Relaxed structures from a DFT study of Sc on Si's site in Si3N4 (P63/m)

They can include metastable forms and reference structures, such as a clean host or a free molecule. Learned potentials proposed many of the starting structures, and made any amorphous part.

A periodic cell (N96ScSi71, charge -1), relaxed in r2SCAN:
168
Lattice="0 -13.173 0 11.4081 -6.5865 0 -3.8027 6.5865 11.6245" pbc="T T T"
Si 6.213 -7.711 0.65
N 8.622 -15.333 0.732
Si 5.39 -14.688 0.728
Si 10.037 -14.338 0.738
N 5.208 -12.968 0.723
N 1.366 -11.213 0.721
N 8.987 -11.198 0.749
Si -0.218 -10.513 0.727
Si 7.397 -10.488 0.743
N -0.003 -8.799 0.719
N 4.82 -8.767 0.712
N 7.603 -8.769 0.708
Si 1.586 -8.116 0.718
Si 9.201 -8.098 0.728
N 1.416 -6.387 0.721
N 9.026 -6.373 0.721
N 5.179 -4.507 0.676
Si 3.581 -3.883 0.712
N 1.037 -2.194 0.712
N 3.792 -2.171 0.728
Si 2.413 -1.145 0.721
N 6.231 -6.637 1.915
N 3.793 -11 2.143
Si 6.022 -4.996 2.118
N 10.385 -17.601 2.184
Si 7.824 -15.811 2.191
N 6.231 -15.125 2.184
N 2.374 -13.386 2.178
N 10.047 -13.398 2.181
Si 5.183 -12.018 2.178
Si 2.208 -11.661 2.172
Si 9.839 -11.682 2.185
N 6.6 -11.027 2.184
Si 3.997 -9.275 2.178
N 2.404 -8.576 2.162
N 10.094 -8.52 2.158
Si 1.401 -5.443 2.179
Si 8.958 -5.43 2.178
N 0.017 -4.403 2.177
N 2.8 -4.416 2.174
N 7.621 -4.339 2.186
Si 0.234 -2.688 2.168
N 8.627 -15.302 3.64
Si 5.392 -14.683 3.636
Si 10.052 -14.326 3.645
N 5.197 -12.965 3.635
N 9.002 -11.337 3.641
N 1.376 -11.207 3.626
Si 7.447 -10.567 3.636
Si -0.211 -10.509 3.63
N 7.802 -8.944 3.631
N 0.007 -8.796 3.638
N 4.708 -8.836 3.634
Si 1.604 -8.124 3.634
Si 9.256 -8.139 3.63
Sc 6.311 -7.633 3.633
N 1.433 -6.392 3.634
N 8.94 -6.403 3.632
N 5.202 -4.623 3.635
Si 3.613 -3.926 3.634
N 1.04 -2.207 3.627
N 3.81 -2.203 3.63
Si 2.424 -1.168 3.623
Si 5.183 -12.018 5.092
Si 2.208 -11.661 5.079
N 3.793 -11.001 5.121
N 6.6 -11.027 5.089
Si 3.997 -9.275 5.09
N 2.405 -8.576 5.107
N -1.361 -6.812 5.11
Si 1.4 -5.443 5.089
Si 8.959 -5.429 5.087
Si -1.569 -5.096 5.096
N 0.016 -4.404 5.088
N 2.801 -4.417 5.094
N 7.621 -4.337 5.089
Si 0.234 -2.689 5.087
Si 7.825 -2.636 5.088
N 6.232 -1.952 5.089
N -1.315 -1.935 5.102
N 2.373 -0.213 5.067
N -1.024 2.16 5.077
Si 6.022 -4.995 5.152
N 6.23 -6.636 5.351
N 8.623 -15.329 6.549
N 5.209 -12.968 6.546
N 1.365 -11.21 6.528
N 8.986 -11.203 6.534
Si -0.217 -10.511 6.532
Si 7.396 -10.489 6.531
Si 9.2 -8.098 6.532
N 1.416 -6.387 6.547
N 9.026 -6.373 6.543
N 1.037 -2.199 6.541
N 3.792 -2.173 6.531
Si 5.39 -1.516 6.544
Si 2.411 -1.148 6.52
N -0.002 -8.797 6.56
N 4.82 -8.768 6.557
N 7.602 -8.77 6.555
Si 1.587 -8.115 6.551
Si -1.369 -7.749 6.557
Si 6.213 -7.711 6.616
N 5.181 -4.506 6.595
Si 3.582 -3.884 6.556
Si 5.183 -12.014 7.992
N 3.799 -10.978 8.003
N 6.588 -10.995 7.989
Si 4.014 -9.261 8.003
N 2.425 -8.559 8.005
N -1.406 -6.789 8.001
Si 1.38 -5.432 7.996
Si -1.596 -5.065 7.991
Si 6.004 -5.056 8.019
N -0.004 -4.396 7.987
N 2.777 -4.405 8.004
N 7.602 -4.389 7.999
Si 0.206 -2.682 7.984
Si 7.811 -2.672 7.993
N -1.376 -1.97 7.988
N 6.232 -1.958 7.996
N 2.377 -0.198 7.96
Si -2.426 1.157 7.992
Si 2.206 1.526 7.979
N -1.027 2.18 7.989
N 6.17 -6.781 8.078
Si 7.389 -10.494 9.443
Si -1.386 -7.738 9.449
N 1.41 -6.378 9.449
N -2.433 -4.612 9.441
N 1.015 -2.187 9.429
N 3.797 -2.189 9.428
Si -2.215 -1.52 9.44
Si 5.39 -1.515 9.445
Si 2.408 -1.155 9.398
N -2.391 0.205 9.444
N 5.21 0.209 9.444
N 1.369 1.988 9.422
Si -0.215 2.682 9.437
N -2.785 4.411 9.443
N -0.004 -8.775 9.453
N 4.819 -8.772 9.466
N 7.6 -8.779 9.456
Si 1.591 -8.103 9.453
Si 6.213 -7.742 9.49
N 5.174 -4.6 9.475
Si 3.588 -3.905 9.457
N 2.364 -0.195 10.812
Si 5.178 -12.017 10.897
N 3.797 -10.979 10.904
N 6.581 -10.997 10.894
Si 4.006 -9.264 10.912
N 2.429 -8.546 10.903
N -1.421 -6.785 10.895
N 6.199 -6.788 10.93
Si 1.382 -5.427 10.902
Si -1.595 -5.061 10.893
Si 6.01 -5.064 10.918
N -0.004 -4.392 10.884
N 2.784 -4.407 10.91
N 7.604 -4.393 10.9
Si 0.21 -2.674 10.892
Si 7.814 -2.677 10.893
N -1.379 -1.976 10.888
N 6.232 -1.965 10.895
Si -2.422 1.154 10.896
Si 2.199 1.529 10.877
N -1.027 2.184 10.889
